Relaxed surfaces of TaPd (P4/nmm)

Miller indices refer to the conventional cell with roughly a = 3.3 Å, c = 6.1 Å. A slab's termination, or an adsorbate's site, needn't be the most stable one. Unless it was free, the lattice is the bulk crystal's, which may come from another functional.

A (001) slab with O added as an adsorbate (OPd16Ta16), relaxed in RPBE with the first 20 atoms held:
33
Lattice="6.6588 0 0 0 6.6588 0 0 0 25.5682" pbc="T T F"
Pd 2.497 2.497 6.173
Pd 5.826 2.497 6.173
Pd 2.497 5.826 6.173
Pd 5.826 5.826 6.173
Ta 0.832 0.832 7.601
Ta 4.162 0.832 7.601
Ta 0.832 4.162 7.601
Ta 4.162 4.162 7.601
Ta 2.497 2.497 9.341
Ta 5.826 2.497 9.341
Ta 2.497 5.826 9.341
Ta 5.826 5.826 9.341
Pd 0.832 0.832 10.731
Pd 4.162 0.832 10.731
Pd 0.832 4.162 10.731
Pd 4.162 4.162 10.731
Pd 2.497 2.497 12.337
Pd 5.826 2.497 12.337
Pd 2.497 5.826 12.337
Pd 5.826 5.826 12.337
Ta 0.853 0.853 13.733
Ta 4.141 0.853 13.733
Ta 0.853 4.141 13.733
Ta 4.141 4.141 13.733
Ta 5.827 2.497 15.435
Ta 2.497 5.827 15.435
Ta 5.827 5.827 15.413
Ta 2.497 2.497 15.736
Pd 0.721 0.721 16.896
Pd 4.274 0.721 16.895
Pd 0.721 4.274 16.895
Pd 4.273 4.273 16.895
O 2.498 2.498 17.591

A (001) slab with O added as an adsorbate (OPd16Ta16), relaxed in RPBE with the first 20 atoms held:
33
Lattice="6.6588 0 0 0 6.6588 0 0 0 25.5682" pbc="T T F"
Pd 2.497 2.497 6.173
Pd 5.826 2.497 6.173
Pd 2.497 5.826 6.173
Pd 5.826 5.826 6.173
Ta 0.832 0.832 7.601
Ta 4.162 0.832 7.601
Ta 0.832 4.162 7.601
Ta 4.162 4.162 7.601
Ta 2.497 2.497 9.341
Ta 5.826 2.497 9.341
Ta 2.497 5.826 9.341
Ta 5.826 5.826 9.341
Pd 0.832 0.832 10.731
Pd 4.162 0.832 10.731
Pd 0.832 4.162 10.731
Pd 4.162 4.162 10.731
Pd 2.497 2.497 12.337
Pd 5.826 2.497 12.337
Pd 2.497 5.826 12.337
Pd 5.826 5.826 12.337
Ta 0.829 0.832 13.702
Ta 4.165 0.832 13.702
Ta 0.866 4.162 13.745
Ta 4.129 4.162 13.745
Ta 5.826 2.488 15.444
Ta 5.826 5.835 15.444
Ta 2.497 2.354 15.563
Ta 2.497 5.969 15.563
Pd 0.82 4.162 16.835
Pd 4.174 4.162 16.835
O 2.497 0.832 16.925
Pd 0.432 0.832 17.129
Pd 4.562 0.832 17.129
